Relaxed crystal structures

Mn2Pd5Sn (Pbam), relaxed in r2SCAN:
{"group": "Pbam", "cell": {"a": 5.53, "b": 10.953, "c": 4.114}, "sites": [["Mn", "4g", 0.1915, 0.1394, 0], ["Pd", "2b", 0, 0, 0.5], ["Pd", "4g", 0.2076, 0.3842, 0], ["Pd", "4h", 0.0551, 0.7463, 0.5], ["Sn", "2d", 0, 0.5, 0.5]]}

Pd11AgSn2Te4 (P4mm), relaxed in r2SCAN:
{"group": "P4mm", "cell": {"a": 4.08, "c": 20.893}, "sites": [["Sn", "1a", 0, 0, 0], ["Pd", "1b", 0.5, 0.5, -0.0028], ["Pd", "2c", 0.5, 0, 0.0916], ["Te", "1a", 0, 0, 0.185], ["Pd", "1b", 0.5, 0.5, 0.1911], ["Te", "1b", 0.5, 0.5, 0.3153], ["Pd", "2c", 0.5, 0, 0.3962], ["Sn", "1b", 0.5, 0.5, 0.4956], ["Pd", "1a", 0, 0, 0.4901], ["Pd", "2c", 0.5, 0, 0.5862], ["Te", "1b", 0.5, 0.5, 0.6803], ["Ag", "1a", 0, 0, 0.6864], ["Te", "1a", 0, 0, 0.8217], ["Pd", "2c", 0.5, 0, 0.9032]]}

Pd5SnTe2 (I4/mmm), relaxed in r2SCAN:
{"group": "I4/mmm", "cell": {"a": 4.004, "c": 19.787}, "sites": [["Sn", "2a", 0, 0, 0], ["Pd", "2b", 0, 0, 0.5], ["Pd", "8g", 0, 0.5, 0.1031], ["Te", "4e", 0, 0, 0.1931]]}

Ni11CuSn2Te4 (P4mm), relaxed in r2SCAN:
{"group": "P4mm", "cell": {"a": 3.822, "c": 18.945}, "sites": [["Ni", "1a", 0, 0, 0], ["Sn", "1b", 0.5, 0.5, 0.0013], ["Ni", "2c", 0.5, 0, 0.0938], ["Te", "1a", 0, 0, 0.1825], ["Ni", "1b", 0.5, 0.5, 0.1898], ["Te", "1b", 0.5, 0.5, 0.3219], ["Ni", "2c", 0.5, 0, 0.4051], ["Ni", "1b", 0.5, 0.5, 0.4981], ["Sn", "1a", 0, 0, 0.4979], ["Ni", "2c", 0.5, 0, 0.591], ["Te", "1b", 0.5, 0.5, 0.6796], ["Cu", "1a", 0, 0, 0.684], ["Te", "1a", 0, 0, 0.8248], ["Ni", "2c", 0.5, 0, 0.9078]]}

Ni11CuSn2Te4 (P4mm), relaxed in PBEsol:
{"group": "P4mm", "cell": {"a": 3.786, "c": 18.839}, "sites": [["Ni", "1a", 0, 0, 0], ["Sn", "1b", 0.5, 0.5, 0.0011], ["Ni", "2c", 0.5, 0, 0.0948], ["Te", "1a", 0, 0, 0.1852], ["Ni", "1b", 0.5, 0.5, 0.1894], ["Te", "1b", 0.5, 0.5, 0.3205], ["Ni", "2c", 0.5, 0, 0.4044], ["Ni", "1b", 0.5, 0.5, 0.4986], ["Sn", "1a", 0, 0, 0.4981], ["Ni", "2c", 0.5, 0, 0.5926], ["Te", "1b", 0.5, 0.5, 0.6828], ["Cu", "1a", 0, 0, 0.6846], ["Te", "1a", 0, 0, 0.8231], ["Ni", "2c", 0.5, 0, 0.9067]]}

Ni17CuSn4Se4 (P4mm), relaxed in r2SCAN:
{"group": "P4mm", "cell": {"a": 3.702, "c": 25.794}, "sites": [["Ni", "2c", 0.5, 0, 0], ["Ni", "1a", 0, 0, 0.0693], ["Sn", "1b", 0.5, 0.5, 0.0724], ["Ni", "2c", 0.5, 0, 0.1431], ["Se", "1a", 0, 0, 0.2017], ["Ni", "1b", 0.5, 0.5, 0.2138], ["Se", "1b", 0.5, 0.5, 0.3021], ["Ni", "2c", 0.5, 0, 0.3561], ["Ni", "1b", 0.5, 0.5, 0.4288], ["Sn", "1a", 0, 0, 0.4271], ["Ni", "2c", 0.5, 0, 0.4987], ["Ni", "1b", 0.5, 0.5, 0.5687], ["Sn", "1a", 0, 0, 0.5703], ["Ni", "2c", 0.5, 0, 0.6414], ["Se", "1b", 0.5, 0.5, 0.6996], ["Cu", "1a", 0, 0, 0.7115], ["Se", "1a", 0, 0, 0.8038], ["Ni", "2c", 0.5, 0, 0.8576], ["Ni", "1a", 0, 0, 0.9296], ["Sn", "1b", 0.5, 0.5, 0.9289]]}

Ni17AgSn4Se4 (P4mm), relaxed in r2SCAN:
{"group": "P4mm", "cell": {"a": 3.719, "c": 26.349}, "sites": [["Ni", "2c", 0.5, 0, 0], ["Ni", "1a", 0, 0, 0.0674], ["Sn", "1b", 0.5, 0.5, 0.0706], ["Ni", "2c", 0.5, 0, 0.1394], ["Se", "1a", 0, 0, 0.1963], ["Ni", "1b", 0.5, 0.5, 0.208], ["Se", "1b", 0.5, 0.5, 0.2944], ["Ni", "2c", 0.5, 0, 0.347], ["Ni", "1b", 0.5, 0.5, 0.4179], ["Sn", "1a", 0, 0, 0.416], ["Ni", "2c", 0.5, 0, 0.4859], ["Ni", "1b", 0.5, 0.5, 0.5541], ["Sn", "1a", 0, 0, 0.5554], ["Ni", "2c", 0.5, 0, 0.6244], ["Se", "1b", 0.5, 0.5, 0.6798], ["Ag", "1a", 0, 0, 0.7107], ["Se", "1a", 0, 0, 0.8091], ["Ni", "2c", 0.5, 0, 0.8614], ["Ni", "1a", 0, 0, 0.9314], ["Sn", "1b", 0.5, 0.5, 0.9308]]}

Ni17CuSn4TeSe3 (P4mm), relaxed in r2SCAN:
{"group": "P4mm", "cell": {"a": 3.731, "c": 25.751}, "sites": [["Ni", "2c", 0.5, 0, 0], ["Ni", "1a", 0, 0, 0.0688], ["Sn", "1b", 0.5, 0.5, 0.072], ["Ni", "2c", 0.5, 0, 0.1422], ["Se", "1a", 0, 0, 0.2001], ["Ni", "1b", 0.5, 0.5, 0.2119], ["Se", "1b", 0.5, 0.5, 0.3004], ["Ni", "2c", 0.5, 0, 0.354], ["Ni", "1b", 0.5, 0.5, 0.4264], ["Sn", "1a", 0, 0, 0.4245], ["Ni", "2c", 0.5, 0, 0.4957], ["Ni", "1b", 0.5, 0.5, 0.5655], ["Sn", "1a", 0, 0, 0.5668], ["Ni", "2c", 0.5, 0, 0.637], ["Te", "1b", 0.5, 0.5, 0.7041], ["Cu", "1a", 0, 0, 0.7093], ["Se", "1a", 0, 0, 0.8053], ["Ni", "2c", 0.5, 0, 0.8586], ["Ni", "1a", 0, 0, 0.9302], ["Sn", "1b", 0.5, 0.5, 0.9293]]}

Ni17CuSn4Te2Se2 (P4mm), relaxed in r2SCAN:
{"group": "P4mm", "cell": {"a": 3.742, "c": 26.081}, "sites": [["Ni", "2c", 0.5, 0, 0], ["Ni", "1a", 0, 0, 0.0678], ["Sn", "1b", 0.5, 0.5, 0.0708], ["Ni", "2c", 0.5, 0, 0.1399], ["Se", "1a", 0, 0, 0.1969], ["Ni", "1b", 0.5, 0.5, 0.2084], ["Se", "1b", 0.5, 0.5, 0.2957], ["Ni", "2c", 0.5, 0, 0.3485], ["Ni", "1b", 0.5, 0.5, 0.4197], ["Sn", "1a", 0, 0, 0.4178], ["Ni", "2c", 0.5, 0, 0.4879], ["Ni", "1b", 0.5, 0.5, 0.5565], ["Sn", "1a", 0, 0, 0.5579], ["Ni", "2c", 0.5, 0, 0.6269], ["Te", "1b", 0.5, 0.5, 0.6931], ["Cu", "1a", 0, 0, 0.6972], ["Te", "1a", 0, 0, 0.7998], ["Ni", "2c", 0.5, 0, 0.8614], ["Ni", "1a", 0, 0, 0.9312], ["Sn", "1b", 0.5, 0.5, 0.9304]]}

Ni11CuSn2Te2Se2 (P4mm), relaxed in r2SCAN:
{"group": "P4mm", "cell": {"a": 3.771, "c": 18.666}, "sites": [["Ni", "1a", 0, 0, 0], ["Sn", "1b", 0.5, 0.5, 0.0016], ["Ni", "2c", 0.5, 0, 0.0976], ["Se", "1a", 0, 0, 0.1765], ["Ni", "1b", 0.5, 0.5, 0.1913], ["Se", "1b", 0.5, 0.5, 0.3133], ["Ni", "2c", 0.5, 0, 0.3866], ["Ni", "1b", 0.5, 0.5, 0.4837], ["Sn", "1a", 0, 0, 0.4829], ["Ni", "2c", 0.5, 0, 0.5793], ["Te", "1b", 0.5, 0.5, 0.6708], ["Cu", "1a", 0, 0, 0.6761], ["Te", "1a", 0, 0, 0.8194], ["Ni", "2c", 0.5, 0, 0.9049]]}

Ni23CuSn4Ge2TeSe3 (P4mm), relaxed in r2SCAN:
{"group": "P4mm", "cell": {"a": 3.688, "c": 32.761}, "sites": [["Ni", "1a", 0, 0, 0], ["Ge", "1b", 0.5, 0.5, 0.0007], ["Ni", "2c", 0.5, 0, 0.0509], ["Ni", "1a", 0, 0, 0.1063], ["Sn", "1b", 0.5, 0.5, 0.1086], ["Ni", "2c", 0.5, 0, 0.1647], ["Se", "1a", 0, 0, 0.2108], ["Ni", "1b", 0.5, 0.5, 0.2209], ["Se", "1b", 0.5, 0.5, 0.2903], ["Ni", "2c", 0.5, 0, 0.333], ["Sn", "1a", 0, 0, 0.3891], ["Ni", "1b", 0.5, 0.5, 0.3904], ["Ni", "2c", 0.5, 0, 0.4461], ["Ge", "1a", 0, 0, 0.4968], ["Ni", "1b", 0.5, 0.5, 0.4969], ["Ni", "2c", 0.5, 0, 0.5476], ["Ni", "1b", 0.5, 0.5, 0.6037], ["Sn", "1a", 0, 0, 0.6045], ["Ni", "2c", 0.5, 0, 0.6605], ["Te", "1b", 0.5, 0.5, 0.7139], ["Cu", "1a", 0, 0, 0.7186], ["Se", "1a", 0, 0, 0.7941], ["Ni", "2c", 0.5, 0, 0.8366], ["Sn", "1b", 0.5, 0.5, 0.8928], ["Ni", "1a", 0, 0, 0.8937], ["Ni", "2c", 0.5, 0, 0.9495]]}

Ni16CuSn4PTeSe (I4mm), relaxed in r2SCAN:
{"group": "I4mm", "cell": {"a": 3.728, "c": 45.658}, "sites": [["P", "2a", 0, 0, 0], ["Ni", "4b", 0, 0.5, 0.0276], ["Ni", "2a", 0, 0, 0.0685], ["Sn", "2a", 0, 0, 0.5677], ["Ni", "4b", 0, 0.5, 0.1078], ["Ni", "2a", 0, 0, 0.1472], ["Sn", "2a", 0, 0, 0.648], ["Ni", "4b", 0, 0.5, 0.1876], ["Te", "2a", 0, 0, 0.2255], ["Cu", "2a", 0, 0, 0.7282], ["Se", "2a", 0, 0, 0.7824], ["Ni", "4b", 0, 0.5, 0.8124], ["Ni", "2a", 0, 0, 0.853], ["Sn", "2a", 0, 0, 0.3519], ["Ni", "4b", 0, 0.5, 0.8922], ["Ni", "2a", 0, 0, 0.9314], ["Sn", "2a", 0, 0, 0.4323], ["Ni", "4b", 0, 0.5, 0.9724]]}

Ni16CuSn3GePTeSe (I4mm), relaxed in r2SCAN:
{"group": "I4mm", "cell": {"a": 3.709, "c": 45.232}, "sites": [["P", "2a", 0, 0, -0.0001], ["Ni", "4b", 0, 0.5, 0.0278], ["Ni", "2a", 0, 0, 0.0694], ["Sn", "2a", 0, 0, 0.5686], ["Ni", "4b", 0, 0.5, 0.1093], ["Ni", "2a", 0, 0, 0.1493], ["Sn", "2a", 0, 0, 0.65], ["Ni", "4b", 0, 0.5, 0.1903], ["Te", "2a", 0, 0, 0.2288], ["Cu", "2a", 0, 0, 0.7317], ["Se", "2a", 0, 0, 0.7864], ["Ni", "4b", 0, 0.5, 0.817], ["Ni", "2a", 0, 0, 0.8582], ["Sn", "2a", 0, 0, 0.357], ["Ni", "4b", 0, 0.5, 0.8983], ["Ni", "2a", 0, 0, 0.9343], ["Ge", "2a", 0, 0, 0.435], ["Ni", "4b", 0, 0.5, 0.9716]]}

Ni16CuSn3GePTeSe (Imm2), relaxed in r2SCAN:
{"group": "Imm2", "cell": {"a": 3.693, "b": 3.684, "c": 46.747}, "sites": [["P", "2a", 0, 0, 0.0001], ["Ni", "2b", 0, 0.5, 0.0272], ["Ni", "2b", 0, 0.5, 0.5272], ["Ni", "2a", 0, 0, 0.0677], ["Sn", "2a", 0, 0, 0.5669], ["Ni", "2b", 0, 0.5, 0.1065], ["Ni", "2b", 0, 0.5, 0.6066], ["Ni", "2a", 0, 0, 0.1454], ["Sn", "2a", 0, 0, 0.6461], ["Ni", "2b", 0, 0.5, 0.1842], ["Ni", "2b", 0, 0.5, 0.6856], ["Te", "2a", 0, 0, 0.2211], ["Cu", "2b", 0, 0.5, 0.2594], ["Se", "2a", 0, 0, 0.7912], ["Ni", "2b", 0, 0.5, 0.8218], ["Ni", "2b", 0, 0.5, 0.3226], ["Ni", "2a", 0, 0, 0.8621], ["Sn", "2a", 0, 0, 0.361], ["Ni", "2b", 0, 0.5, 0.9011], ["Ni", "2b", 0, 0.5, 0.4012], ["Ni", "2a", 0, 0, 0.9363], ["Ge", "2a", 0, 0, 0.4369], ["Ni", "2b", 0, 0.5, 0.9726], ["Ni", "2b", 0, 0.5, 0.4726]]}

Ni16CuSn3GePTeSe (I4mm), relaxed in r2SCAN:
{"group": "I4mm", "cell": {"a": 3.69, "c": 45.964}, "sites": [["P", "2a", 0, 0, 0], ["Ni", "4b", 0, 0.5, 0.0276], ["Ni", "2a", 0, 0, 0.0687], ["Sn", "2a", 0, 0, 0.568], ["Ni", "4b", 0, 0.5, 0.1082], ["Ni", "2a", 0, 0, 0.1477], ["Sn", "2a", 0, 0, 0.6485], ["Ni", "4b", 0, 0.5, 0.1885], ["Se", "2a", 0, 0, 0.2215], ["Cu", "2a", 0, 0, 0.7278], ["Te", "2a", 0, 0, 0.7836], ["Ni", "4b", 0, 0.5, 0.8192], ["Ni", "2a", 0, 0, 0.8596], ["Sn", "2a", 0, 0, 0.3588], ["Ni", "4b", 0, 0.5, 0.8994], ["Ni", "2a", 0, 0, 0.9352], ["Ge", "2a", 0, 0, 0.4358], ["Ni", "4b", 0, 0.5, 0.9721]]}
